Relaxed point defects in SiGeGa2Se2 (R3m)

Each is one defect in a periodic cell, named by the atoms that it adds and removes. Nearby atoms may have rearranged, and its site needn't be the most stable one. Unless it was free, the lattice is the bulk crystal's, which may come from another functional.

One Se vacancy (Ga28Ge14Se27Si14, charge -2), loosely relaxed in r2SCAN+rVV10:
83
Lattice="-7.6535 -6.6281 0 1.9134 -9.9422 0 -3.8267 -2.2094 22.2924" pbc="T T T"
Si -3.823 -13.292 1.153
Si -5.738 -9.965 1.22
Si 0.003 -6.66 1.196
Si -7.653 -6.647 1.208
Si -3.811 -6.628 1.245
Si -1.906 -3.354 1.169
Si -1.924 -10.044 1.297
Ge -5.74 -12.185 2.038
Ge -0.024 -8.863 2.048
Ge -0.017 -2.221 2.041
Ge -1.92 -12.284 2.126
Ge -3.837 -8.85 2.06
Ge -5.763 -5.529 2.057
Ge -1.881 -5.536 2.072
Ga -5.739 -12.09 4.482
Ga -3.853 -8.803 4.502
Ga -0.152 -8.847 4.485
Ga -7.653 -8.67 4.489
Ga -5.67 -5.056 4.503
Ga -2.059 -5.065 4.525
Ga -3.884 -3.16 4.506
Se -3.755 -11.095 5.471
Se -0.163 -11.147 5.471
Se -1.998 -7.553 5.512
Se -5.708 -7.466 5.492
Se -5.916 -14.318 5.566
Se -7.555 -10.889 5.573
Se -5.732 -12.133 8.739
Se -1.904 -12.147 8.733
Se -7.641 -8.812 8.733
Se -3.821 -8.822 8.723
Se -0.002 -8.821 8.732
Se -5.719 -5.488 8.74
Se -1.911 -5.498 8.725
Ga -5.733 -7.708 9.85
Ga -1.923 -7.712 9.85
Ga -5.747 -14.343 9.854
Ga -7.655 -11.023 9.851
Ga -3.824 -11.03 9.852
Ga 0 -11.03 9.852
Ga -3.818 -4.397 9.88
Ga -5.737 -14.347 12.292
Ga -7.65 -11.026 12.29
Ga -3.829 -11.035 12.29
Ga -9.57 -7.72 12.291
Ga -5.736 -7.717 12.289
Ga -1.912 -7.718 12.289
Ga -3.832 -4.402 12.312
Se -7.643 -15.453 13.425
Se -5.733 -12.137 13.429
Se -1.907 -12.131 13.438
Se -7.643 -8.817 13.427
Se -3.816 -8.826 13.425
Se -5.737 -5.516 13.439
Se -1.901 -5.508 13.426
Se -3.825 -11.072 16.74
Se -9.538 -7.766 16.746
Se -1.883 -7.752 16.74
Se -5.72 -14.391 16.753
Se -7.633 -11.058 16.752
Se -5.707 -7.771 16.776
Se -3.798 -4.435 16.769
Ga -7.636 -13.266 17.888
Ga -3.819 -13.273 17.893
Ga -9.545 -9.96 17.918
Ga -5.728 -9.98 17.929
Ga -1.903 -9.972 17.864
Ga -7.634 -6.659 17.897
Ga -3.795 -6.652 17.895
Ge -9.555 -16.604 20.281
Ge -7.636 -13.277 20.309
Ge -3.819 -13.276 20.315
Ge -9.549 -9.96 20.344
Ge -7.634 -6.657 20.317
Ge -3.799 -6.66 20.311
Ge -5.73 -9.992 20.363
Si -7.66 -15.485 21.12
Si -3.811 -8.868 21.149
Si -5.722 -5.542 21.132
Si -9.558 -12.172 21.166
Si -5.741 -12.205 21.222
Si -1.92 -12.165 21.157
Si -7.644 -8.849 21.197

One Se vacancy (Ga28Ge14Se27Si14, charge -1, atomic moments summing to 0.5 μB), relaxed in r2SCAN+rVV10:
83
Lattice="-7.6535 -6.6281 0 1.9134 -9.9422 0 -3.8267 -2.2094 22.2924" pbc="T T T"
Si -3.829 -13.269 1.141
Si -5.74 -9.961 1.207
Si -7.654 -6.641 1.22
Si -3.819 -6.636 1.215
Si -0.004 -6.649 1.222
Si -1.913 -3.325 1.161
Si -1.924 -10.015 1.255
Ge -5.742 -12.174 2.04
Ge -3.836 -8.851 2.045
Ge -0.028 -8.861 2.044
Ge -5.747 -5.508 2.023
Ge -1.916 -5.51 2.045
Ge -0.012 -2.22 2.038
Ge -1.93 -12.24 2.084
Ga -1.966 -12.876 4.496
Ga -5.743 -12.15 4.479
Ga -3.823 -8.856 4.477
Ga -0.108 -8.893 4.473
Ga -7.634 -8.737 4.475
Ga -5.615 -5.193 4.465
Ga -2.057 -5.205 4.507
Se -0.14 -11.199 5.491
Se -3.76 -11.145 5.501
Se -1.969 -7.622 5.52
Se -5.679 -7.548 5.502
Se -5.818 -14.392 5.556
Se -7.59 -10.95 5.57
Se -7.64 -8.81 8.747
Se -3.821 -8.824 8.742
Se 0.002 -8.819 8.745
Se -1.915 -5.495 8.744
Se -5.736 -12.135 8.75
Se -1.905 -12.145 8.753
Se -5.721 -5.489 8.755
Ga -5.746 -14.342 9.871
Ga -7.656 -11.021 9.865
Ga -3.829 -11.033 9.868
Ga 0.002 -11.027 9.867
Ga -5.733 -7.707 9.866
Ga -1.921 -7.71 9.863
Ga -3.823 -4.396 9.898
Ga -5.737 -14.344 12.308
Ga -7.653 -11.025 12.304
Ga -3.828 -11.029 12.305
Ga -9.571 -7.714 12.304
Ga -5.738 -7.712 12.304
Ga -1.912 -7.713 12.303
Ga -3.832 -4.4 12.328
Se -7.644 -15.448 13.436
Se -5.733 -12.133 13.437
Se -1.906 -12.128 13.447
Se -7.645 -8.815 13.437
Se -3.818 -8.819 13.436
Se -1.902 -5.505 13.442
Se -5.736 -5.512 13.452
Se -3.828 -11.054 16.747
Se -7.642 -11.041 16.75
Se -1.898 -7.742 16.742
Se -5.727 -14.372 16.76
Se -5.719 -7.756 16.771
Se -9.55 -7.748 16.759
Se -3.807 -4.425 16.767
Ga -3.822 -13.256 17.888
Ga -7.651 -13.25 17.871
Ga -5.737 -9.963 17.916
Ga -1.914 -9.953 17.871
Ga -9.557 -9.948 17.906
Ga -7.641 -6.641 17.89
Ga -3.809 -6.64 17.887
Ge -9.567 -16.589 20.295
Ge -7.641 -13.262 20.292
Ge -3.816 -13.262 20.312
Ge -9.559 -9.953 20.332
Ge -5.73 -9.974 20.347
Ge -3.806 -6.651 20.307
Ge -7.641 -6.643 20.311
Si -7.665 -15.467 21.108
Si -5.727 -5.529 21.124
Si -9.562 -12.164 21.155
Si -5.744 -12.186 21.191
Si -1.916 -12.152 21.164
Si -3.826 -8.851 21.165
Si -7.65 -8.844 21.168

One interstitial Ga atom (Ga29Ge14Se28Si14, charge +3), loosely relaxed in r2SCAN+rVV10:
85
Lattice="-7.6535 -6.6281 0 1.9134 -9.9422 0 -3.8267 -2.2094 22.2924" pbc="T T T"
Si -5.744 -9.907 1.236
Si -1.898 -9.923 1.25
Si -3.826 -6.619 1.249
Si -0.01 -6.598 1.244
Si -1.908 -3.289 1.247
Si -3.823 -13.237 1.26
Si -7.655 -6.619 1.257
Ge -5.752 -12.126 2.049
Ge -1.918 -12.129 2.069
Ge -3.829 -8.828 2.062
Ge -0.002 -8.811 2.065
Ge -5.748 -5.515 2.06
Ge -1.93 -5.499 2.065
Ge -0.008 -2.197 2.079
Ga -5.741 -12.107 4.482
Ga -1.915 -12.126 4.493
Ga -7.651 -8.812 4.502
Ga -3.83 -8.818 4.488
Ga 0 -8.803 4.492
Ga -5.744 -5.497 4.489
Ga -1.923 -5.496 4.488
Se -5.747 -14.322 5.572
Se -7.667 -11.023 5.584
Se -3.836 -11.019 5.589
Se -0.006 -11.013 5.582
Se -5.745 -7.703 5.584
Se -1.927 -7.706 5.58
Se -3.841 -4.393 5.585
Se -1.929 -12.167 8.693
Se -5.723 -12.126 8.69
Se -7.623 -8.848 8.694
Se -3.837 -8.837 8.681
Se 0.01 -8.829 8.746
Se -5.703 -5.529 8.693
Se -1.901 -5.491 8.688
Ga -0.001 -11.085 9.747
Ga -5.696 -14.336 9.756
Ga -7.645 -11.051 9.828
Ga -3.821 -11.03 9.822
Ga -5.74 -7.727 9.825
Ga -1.953 -7.701 9.755
Ga -3.819 -4.417 9.842
Ga -5.551 -14.256 12.175
Ga -9.565 -7.945 12.167
Ga -2.102 -7.62 12.173
Ga -7.632 -11.074 12.266
Ga -3.812 -11.016 12.26
Ga -5.77 -7.734 12.263
Ga -3.829 -4.416 12.292
Se -7.644 -15.463 12.953
Se -5.701 -12.15 13.422
Se -1.905 -12.139 13.423
Se -7.655 -8.859 13.417
Se -3.837 -8.821 13.423
Se -5.732 -5.533 13.429
Se -1.898 -5.521 13.427
Ga -7.644 -15.488 15.401
Se -5.782 -7.778 16.743
Se -3.812 -4.444 16.742
Se -7.624 -11.115 16.756
Se -3.81 -11.048 16.77
Se -5.758 -14.418 16.89
Se -1.887 -7.778 16.911
Se -9.567 -7.728 16.888
Ga -3.724 -13.224 17.924
Ga -9.546 -10.088 17.917
Ga -5.746 -9.975 17.916
Ga -3.954 -6.62 17.91
Ga -7.641 -13.218 18.029
Ga -1.98 -10.003 18.034
Ga -7.591 -6.705 18.021
Ge -5.741 -9.967 20.338
Ge -9.574 -16.595 20.435
Ge -7.645 -13.277 20.429
Ge -3.842 -13.29 20.364
Ge -9.569 -9.948 20.353
Ge -7.646 -6.664 20.421
Ge -3.826 -6.662 20.352
Si -7.657 -15.493 21.216
Si -9.588 -12.17 21.177
Si -5.738 -12.158 21.203
Si -1.933 -12.192 21.194
Si -7.656 -8.879 21.203
Si -3.856 -8.859 21.197
Si -5.739 -5.545 21.198

One interstitial Ga atom (Ga29Ge14Se28Si14, charge -1), relaxed in r2SCAN+rVV10:
85
Lattice="-7.6535 -6.6281 0 1.9134 -9.9422 0 -3.8267 -2.2094 22.2924" pbc="T T T"
Si -3.841 -13.292 1.164
Si -5.752 -9.976 1.162
Si -1.924 -9.978 1.165
Si -7.664 -6.664 1.162
Si -3.837 -6.663 1.166
Si -0.013 -6.662 1.167
Si -1.924 -3.345 1.161
Ge -5.762 -12.18 2.003
Ge -1.937 -12.184 2.002
Ge -3.848 -8.869 2.003
Ge -0.02 -8.869 2.004
Ge -5.761 -5.555 2.004
Ge -1.936 -5.548 2.004
Ge -0.021 -2.238 2.005
Ga -5.75 -12.19 4.43
Ga -1.939 -12.186 4.43
Ga -7.66 -8.88 4.431
Ga -3.842 -8.886 4.431
Ga -0.017 -8.883 4.431
Ga -5.756 -5.563 4.43
Ga -1.93 -5.558 4.43
Se -5.765 -14.4 5.542
Se -7.67 -11.086 5.542
Se -0.022 -11.096 5.543
Se -5.755 -7.769 5.548
Se -1.938 -7.768 5.538
Se -3.852 -4.451 5.544
Se -3.852 -11.085 5.563
Se -0.088 -8.922 8.618
Se -1.872 -5.402 8.677
Se -5.817 -12.233 8.834
Se -7.585 -8.844 8.805
Se -3.778 -8.775 8.848
Se -5.764 -5.567 8.798
Se -1.954 -12.167 8.881
Ga -5.913 -14.503 9.839
Ga -1.85 -7.557 9.815
Ga 0.032 -11.051 9.925
Ga -7.642 -11.05 9.936
Ga -5.702 -7.749 9.95
Ga -3.832 -4.475 9.932
Ga -4.018 -12.606 10.633
Ga -2.568 -10.145 10.648
Ga -5.725 -14.348 12.282
Ga -1.86 -7.751 12.277
Ga -7.706 -17.619 12.362
Ga -7.733 -11.023 12.376
Ga -5.761 -7.725 12.381
Ga -3.889 -4.405 12.369
Ga -3.89 -11.017 12.601
Se -7.654 -15.45 13.506
Se -7.649 -8.827 13.506
Se -5.783 -5.516 13.497
Se -1.942 -5.525 13.497
Se -5.873 -12.181 13.558
Se -1.866 -12.183 13.583
Se -3.812 -8.724 13.559
Se -5.743 -14.38 16.739
Se -7.652 -11.061 16.73
Se -3.828 -11.066 16.736
Se -9.564 -7.751 16.736
Se -5.74 -7.755 16.736
Se -1.912 -7.75 16.739
Se -3.827 -4.44 16.734
Ga -3.833 -13.277 17.849
Ga -9.573 -9.961 17.847
Ga -7.662 -13.267 17.851
Ga -5.748 -9.962 17.853
Ga -1.916 -9.959 17.851
Ga -7.658 -6.646 17.852
Ga -3.836 -6.645 17.851
Ge -9.567 -16.599 20.276
Ge -7.651 -13.286 20.277
Ge -3.827 -13.287 20.275
Ge -9.568 -9.969 20.274
Ge -5.738 -9.973 20.279
Ge -7.655 -6.66 20.278
Ge -3.825 -6.658 20.277
Si -7.664 -15.491 21.116
Si -9.575 -12.175 21.113
Si -5.749 -12.177 21.118
Si -1.925 -12.176 21.115
Si -7.663 -8.865 21.117
Si -3.836 -8.862 21.118
Si -5.751 -5.55 21.114

One interstitial Ga atom (Ga29Ge14Se28Si14, charge -3), loosely relaxed in r2SCAN+rVV10:
85
Lattice="-7.6535 -6.6281 0 1.9134 -9.9422 0 -3.8267 -2.2094 22.2924" pbc="T T T"
Si -3.81 -6.642 1.05
Si -1.988 -9.987 1.061
Si -5.773 -9.95 1.084
Si 0.031 -6.679 1.131
Si -7.668 -6.622 1.118
Si -1.925 -3.353 1.14
Si -3.854 -13.295 1.174
Ge -0.107 -8.919 1.921
Ge -3.873 -8.83 1.918
Ge -1.901 -5.58 1.942
Ge -1.94 -12.171 1.955
Ge -5.708 -5.573 2.015
Ge -0.038 -2.204 1.954
Ge -5.754 -12.118 2.051
Ga -6.221 -14.628 3.695
Ga -1.996 -12.195 4.39
Ga -7.78 -8.859 4.4
Ga -3.965 -8.824 4.355
Ga -1.947 -5.566 4.377
Ga -5.924 -5.549 4.526
Ga -5.776 -12.274 4.578
Ga -0.294 -8.865 5.023
Se -7.727 -11.092 5.529
Se -3.842 -10.971 5.488
Se -5.897 -7.813 5.547
Se -3.862 -4.469 5.455
Se -0.135 -11.299 5.696
Se -2.327 -7.62 5.713
Se -5.169 -14.03 6.322
Se -7.616 -15.471 8.808
Se -1.889 -12.15 8.825
Se -5.703 -12.093 8.827
Se -7.601 -8.831 8.83
Se -3.79 -8.836 8.83
Se -5.674 -5.553 8.804
Se -1.845 -5.509 8.827
Ga -5.684 -14.346 9.868
Ga 0.028 -11.067 9.93
Ga -1.882 -7.73 9.933
Ga -3.779 -4.437 9.936
Ga -7.617 -11.022 9.979
Ga -3.792 -11.034 9.963
Ga -5.697 -7.734 9.971
Ga -5.69 -14.333 12.309
Ga -7.633 -11.004 12.401
Ga -3.776 -11.024 12.386
Ga -9.526 -7.714 12.365
Ga -5.698 -7.735 12.392
Ga -1.88 -7.704 12.368
Ga -3.784 -4.386 12.368
Se -7.588 -15.428 13.466
Se -5.69 -12.135 13.486
Se -1.85 -12.122 13.522
Se -7.623 -8.797 13.542
Se -3.764 -8.816 13.524
Se -5.701 -5.489 13.481
Se -1.88 -5.505 13.52
Se -7.595 -11.038 16.641
Se -1.906 -7.737 16.649
Se -5.695 -14.334 16.691
Se -3.765 -11.046 16.672
Se -9.522 -7.674 16.654
Se -5.715 -7.708 16.682
Se -3.786 -4.389 16.657
Ga -7.657 -13.244 17.792
Ga -3.784 -13.243 17.836
Ga -9.512 -9.901 17.763
Ga -5.687 -9.935 17.798
Ga -1.879 -9.924 17.826
Ga -7.624 -6.594 17.83
Ga -3.798 -6.596 17.798
Ge -9.543 -16.57 20.249
Ge -7.668 -13.275 20.211
Ge -9.536 -9.933 20.174
Ge -5.689 -9.944 20.218
Ge -3.807 -6.622 20.214
Ge -3.797 -13.254 20.263
Ge -7.647 -6.617 20.253
Si -5.767 -12.163 21.03
Si -9.57 -12.117 21.046
Si -7.622 -8.848 21.024
Si -7.66 -15.461 21.128
Si -1.872 -12.154 21.079
Si -3.8 -8.814 21.088
Si -5.73 -5.526 21.083

One interstitial Ga atom (Ga29Ge14Se28Si14, charge +2, atomic moments summing to 0.7 μB), relaxed in r2SCAN+rVV10:
85
Lattice="-7.6535 -6.6281 0 1.9134 -9.9422 0 -3.8267 -2.2094 22.2924" pbc="T T T"
Si -5.746 -9.929 1.244
Si -1.906 -9.931 1.246
Si -3.826 -6.627 1.246
Si -0.009 -6.615 1.24
Si -3.827 -13.247 1.252
Si -7.653 -6.624 1.26
Si -1.916 -3.3 1.25
Ge -5.756 -12.141 2.058
Ge -1.925 -12.136 2.07
Ge -3.835 -8.832 2.065
Ge -0.007 -8.821 2.07
Ge -5.746 -5.515 2.066
Ge -1.928 -5.509 2.064
Ge -0.012 -2.203 2.078
Ga -5.74 -12.141 4.485
Ga -1.92 -12.137 4.491
Ga -7.66 -8.825 4.498
Ga -3.829 -8.823 4.487
Ga -0.006 -8.82 4.493
Ga -5.742 -5.51 4.489
Ga -1.917 -5.514 4.486
Se -5.75 -14.348 5.592
Se -7.662 -11.039 5.587
Se -3.841 -11.029 5.59
Se -0.014 -11.027 5.595
Se -5.75 -7.717 5.589
Se -1.926 -7.719 5.599
Se -3.835 -4.406 5.587
Se -1.937 -12.167 8.687
Se -5.721 -12.12 8.685
Se -7.621 -8.852 8.688
Se -3.841 -8.837 8.686
Se -5.693 -5.533 8.688
Se -1.9 -5.477 8.684
Se 0.01 -8.83 8.756
Ga -5.684 -14.331 9.75
Ga -0.002 -11.098 9.746
Ga -7.642 -11.049 9.832
Ga -3.822 -11.03 9.829
Ga -5.745 -7.727 9.829
Ga -1.958 -7.688 9.751
Ga -3.82 -4.413 9.845
Ga -5.552 -14.252 12.16
Ga -9.564 -7.945 12.158
Ga -2.097 -7.623 12.162
Ga -7.633 -11.066 12.27
Ga -3.812 -11.021 12.267
Ga -5.759 -7.734 12.267
Ga -3.828 -4.414 12.295
Se -7.641 -15.463 12.877
Se -5.705 -12.15 13.423
Se -1.903 -12.138 13.426
Se -7.65 -8.85 13.418
Se -3.829 -8.823 13.425
Se -5.736 -5.529 13.426
Se -1.896 -5.524 13.423
Ga -7.642 -15.468 15.383
Se -7.63 -11.098 16.763
Se -3.816 -11.049 16.768
Se -5.771 -7.762 16.761
Se -3.812 -4.429 16.765
Se -5.716 -14.384 16.897
Se -9.566 -7.765 16.875
Se -1.928 -7.749 16.896
Ga -9.547 -10.068 17.941
Ga -5.743 -9.968 17.918
Ga -3.941 -6.608 17.938
Ga -7.649 -13.223 18.006
Ga -3.725 -13.218 17.951
Ga -1.97 -9.992 18.001
Ga -7.61 -6.689 18.001
Ge -5.741 -9.959 20.341
Ge -9.573 -16.585 20.408
Ge -7.647 -13.27 20.412
Ge -3.823 -13.271 20.379
Ge -9.567 -9.954 20.367
Ge -7.648 -6.652 20.407
Ge -3.833 -6.643 20.367
Si -7.66 -15.482 21.208
Si -9.583 -12.164 21.194
Si -5.739 -12.152 21.2
Si -1.92 -12.169 21.21
Si -7.657 -8.865 21.201
Si -3.852 -8.848 21.193
Si -5.746 -5.531 21.206

One interstitial Ge atom (Ga28Ge15Se28Si14, charge -2), relaxed in r2SCAN+rVV10:
85
Lattice="-7.6535 -6.6281 0 1.9134 -9.9422 0 -3.8267 -2.2094 22.2924" pbc="T T T"
Si -5.814 -9.927 1.019
Si -1.987 -9.948 1.022
Si -3.873 -6.633 0.998
Si -5.822 -16.553 1.054
Si -3.909 -13.256 1.06
Si -0.05 -6.633 1.085
Si -1.983 -3.31 1.054
Ge -5.784 -5.543 1.839
Ge -5.815 -12.103 1.906
Ge -2.001 -12.147 1.882
Ge -3.906 -8.829 1.856
Ge -0.114 -8.847 1.919
Ge -1.986 -5.522 1.872
Ge -0.085 -2.189 1.88
Ga -2.033 -12.182 4.314
Ga -5.831 -12.089 4.347
Ga -7.783 -8.789 4.312
Ga -3.954 -8.819 4.284
Ga -5.897 -5.502 4.254
Ga -2.004 -5.504 4.299
Ga -0.173 -8.857 4.366
Ge -5.928 -14.311 5.166
Se -0.166 -11.071 5.436
Se -7.787 -10.968 5.406
Se -3.897 -10.991 5.421
Se -5.852 -7.741 5.379
Se -2.102 -7.702 5.421
Se -3.925 -4.452 5.382
Se -4.908 -14.794 7.209
Se -1.821 -12.25 8.885
Se -5.655 -11.92 8.914
Se -3.751 -8.884 8.886
Se -0.148 -8.902 8.902
Se -7.576 -8.748 8.923
Se -1.689 -5.503 8.901
Se -5.269 -5.722 9.424
Ga -5.658 -14.366 9.54
Ga -3.67 -11.06 10.023
Ga 0.017 -11.064 10.023
Ga -1.925 -7.704 10.038
Ga -7.545 -10.941 10.071
Ga -5.604 -7.961 10.18
Ga -3.452 -4.383 10.182
Ga -5.651 -14.354 12.068
Ga -7.579 -11.008 12.494
Ga -3.694 -11.042 12.452
Ga -9.506 -7.736 12.453
Ga -1.869 -7.7 12.46
Ga -5.652 -7.824 12.57
Ga -3.63 -4.373 12.57
Se -7.514 -15.413 13.426
Se -5.621 -12.203 13.441
Se -5.676 -5.489 13.42
Se -1.808 -12.11 13.674
Se -3.695 -8.871 13.662
Se -7.622 -8.828 13.675
Se -1.766 -5.549 13.683
Se -5.767 -14.352 16.623
Se -3.85 -11.054 16.638
Se -9.591 -7.702 16.647
Se -5.766 -7.717 16.648
Se -3.849 -4.426 16.642
Se -7.663 -11.039 16.653
Se -1.943 -7.733 16.651
Ga -9.599 -9.922 17.742
Ga -7.687 -13.255 17.753
Ga -3.862 -13.26 17.752
Ga -5.754 -9.932 17.756
Ga -1.956 -9.937 17.769
Ga -7.686 -6.602 17.767
Ga -3.861 -6.628 17.774
Ge -7.709 -13.261 20.162
Ge -3.874 -13.258 20.164
Ge -9.616 -9.926 20.154
Ge -5.762 -9.944 20.163
Ge -1.961 -9.941 20.182
Ge -7.698 -6.617 20.179
Ge -3.874 -6.636 20.187
Si -7.715 -15.457 21.02
Si -5.806 -12.154 20.986
Si -9.627 -12.128 20.984
Si -1.979 -12.144 21.013
Si -7.691 -8.837 20.969
Si -3.875 -8.836 21.04
Si -5.794 -5.514 21.011

One interstitial Ge atom (Ga28Ge15Se28Si14, charge -4), loosely relaxed in r2SCAN+rVV10:
85
Lattice="-7.6535 -6.6281 0 1.9134 -9.9422 0 -3.8267 -2.2094 22.2924" pbc="T T T"
Si -3.822 -13.275 1.205
Si -5.723 -9.982 1.235
Si -1.902 -9.97 1.181
Si 0.021 -6.667 1.231
Si -7.603 -6.668 1.277
Si -3.804 -6.66 1.252
Si -1.88 -3.317 1.279
Ge -5.738 -12.185 2.076
Ge -1.92 -12.17 2.062
Ge -7.622 -8.863 2.126
Ge -3.817 -8.876 2.069
Ge 0.009 -8.878 2.051
Ge -5.719 -5.528 2.082
Ge -1.896 -5.546 2.075
Ga -5.736 -12.241 4.491
Ga -1.919 -12.234 4.488
Ga -7.634 -8.953 4.532
Ga 0.004 -8.953 4.472
Ga -3.812 -8.937 4.491
Ga -5.711 -5.6 4.493
Ga -1.899 -5.618 4.493
Se -5.744 -14.457 5.6
Se -3.838 -11.137 5.634
Se -0.007 -11.147 5.628
Se -5.718 -7.808 5.622
Se -1.907 -7.833 5.622
Se -3.811 -4.497 5.629
Se -7.648 -11.17 5.655
Se -5.794 -12.188 8.746
Se -2.006 -12.244 8.733
Se 0.07 -8.972 8.677
Se -7.657 -8.914 8.706
Se -3.918 -8.933 8.694
Se -5.725 -5.604 8.738
Se -1.92 -5.555 8.726
Ga -5.732 -14.422 9.785
Ga -1.955 -1.263 9.773
Ga -7.726 -11.071 9.87
Ga -3.881 -11.085 9.872
Ga -1.855 -7.896 9.91
Ga -5.696 -7.767 9.949
Ga -3.838 -4.589 9.955
Ga -3.219 -7.08 11.738
Ga -5.817 -14.349 12.186
Ga -9.705 -7.824 12.188
Ga -7.84 -11.05 12.311
Ga -3.978 -10.985 12.315
Ga -5.961 -7.776 12.371
Ga -3.954 -4.304 12.36
Se -7.908 -15.42 12.854
Se -5.883 -12.179 13.389
Se -5.888 -5.49 13.421
Se -2.072 -5.493 13.425
Se -2.047 -12.034 13.478
Se -7.893 -8.848 13.501
Se -4.06 -8.847 13.486
Ge -6.787 -15.755 15.196
Se -8.739 -14.45 16.053
Se -3.808 -10.903 16.741
Se -7.59 -10.921 16.798
Se -5.722 -7.622 16.81
Se -3.695 -4.311 16.817
Se -5.461 -14.191 17.131
Se -9.567 -7.585 17.111
Ga -7.65 -13.167 17.83
Ga -3.473 -6.849 17.832
Ga -5.693 -9.82 17.888
Ga -2.227 -9.243 17.855
Ga -3.47 -12.999 18.01
Ga -9.506 -9.88 17.956
Ga -7.511 -6.569 18.069
Ge -9.541 -16.553 20.26
Ge -7.659 -13.249 20.294
Ge -5.671 -9.896 20.336
Ge -3.824 -6.593 20.308
Ge -3.724 -13.192 20.415
Ge -9.526 -9.927 20.39
Ge -7.586 -6.588 20.466
Si -5.729 -12.129 21.124
Si -7.659 -15.448 21.169
Si -9.573 -12.147 21.197
Si -7.608 -8.826 21.212
Si -3.769 -8.791 21.206
Si -5.673 -5.468 21.249
Si -1.843 -12.07 21.258

One interstitial Ge atom (Ga28Ge15Se28Si14, charge +1, atomic moments summing to 0.5 μB), relaxed in r2SCAN+rVV10:
85
Lattice="-7.6535 -6.6281 0 1.9134 -9.9422 0 -3.8267 -2.2094 22.2924" pbc="T T T"
Si -3.844 -13.207 1.219
Si -5.735 -9.901 1.22
Si -1.919 -9.905 1.193
Si -7.657 -6.59 1.192
Si -3.832 -6.601 1.219
Si -0.014 -6.586 1.208
Si -1.903 -3.263 1.223
Ge -5.768 -12.105 2.047
Ge -1.928 -12.105 2.031
Ge -0.015 -8.797 2.021
Ge -5.758 -5.479 2.025
Ge -1.933 -5.475 2.036
Ge -0.001 -2.155 2.048
Ge -3.832 -8.801 2.053
Ga -0.012 -8.804 4.444
Ga -5.755 -5.487 4.446
Ga -5.757 -12.116 4.465
Ga -1.926 -12.114 4.452
Ga -7.654 -8.798 4.467
Ga -3.828 -8.808 4.471
Ga -1.926 -5.489 4.457
Se -5.763 -14.331 5.563
Se -7.676 -11.009 5.573
Se -3.846 -11.018 5.574
Se -0.017 -11.008 5.564
Se -5.748 -7.689 5.573
Se -1.921 -7.696 5.572
Se -3.849 -4.383 5.56
Se -5.725 -12.138 8.73
Se -1.928 -12.137 8.682
Se -3.809 -8.851 8.702
Se -7.649 -8.834 8.731
Se -0.004 -8.815 8.737
Se -5.713 -5.498 8.734
Se -1.897 -5.517 8.7
Ga -5.738 -14.351 9.83
Ga -7.656 -11.045 9.831
Ga -0.031 -11.045 9.8
Ga -5.717 -7.726 9.799
Ga -1.94 -7.712 9.842
Ga -3.793 -4.384 9.828
Ga -3.821 -11.041 9.86
Ga -9.642 -7.775 12.219
Ga -5.692 -7.776 12.217
Ga -5.731 -14.362 12.253
Ga -7.637 -11.176 12.269
Ga -3.812 -11.074 12.301
Ga -2.008 -7.73 12.278
Ga -3.73 -4.417 12.261
Se -7.657 -8.859 13.32
Se -7.658 -15.488 13.359
Se -5.708 -12.189 13.441
Se -1.903 -12.167 13.448
Se -3.851 -8.856 13.448
Se -5.712 -5.555 13.357
Se -1.886 -5.54 13.453
Ge -7.637 -6.726 15.026
Se -7.647 -11.028 16.717
Se -3.843 -11.035 16.726
Se -1.901 -7.716 16.728
Se -3.785 -4.396 16.729
Se -5.717 -14.379 16.813
Se -9.563 -7.677 16.874
Se -5.723 -7.681 16.858
Ga -7.696 -13.224 17.874
Ga -3.757 -13.227 17.879
Ga -9.549 -9.974 17.898
Ga -5.749 -9.978 17.887
Ga -1.997 -9.892 17.915
Ga -3.748 -6.572 17.915
Ga -7.645 -6.598 18.066
Ge -9.576 -16.52 20.334
Ge -7.646 -13.216 20.306
Ge -3.818 -13.219 20.308
Ge -9.56 -9.906 20.32
Ge -5.733 -9.901 20.313
Ge -3.803 -6.579 20.337
Ge -7.645 -6.584 20.449
Si -5.742 -12.108 21.14
Si -1.917 -12.104 21.142
Si -7.679 -15.406 21.177
Si -9.557 -12.103 21.173
Si -7.656 -8.816 21.176
Si -3.84 -8.785 21.162
Si -5.717 -5.465 21.182
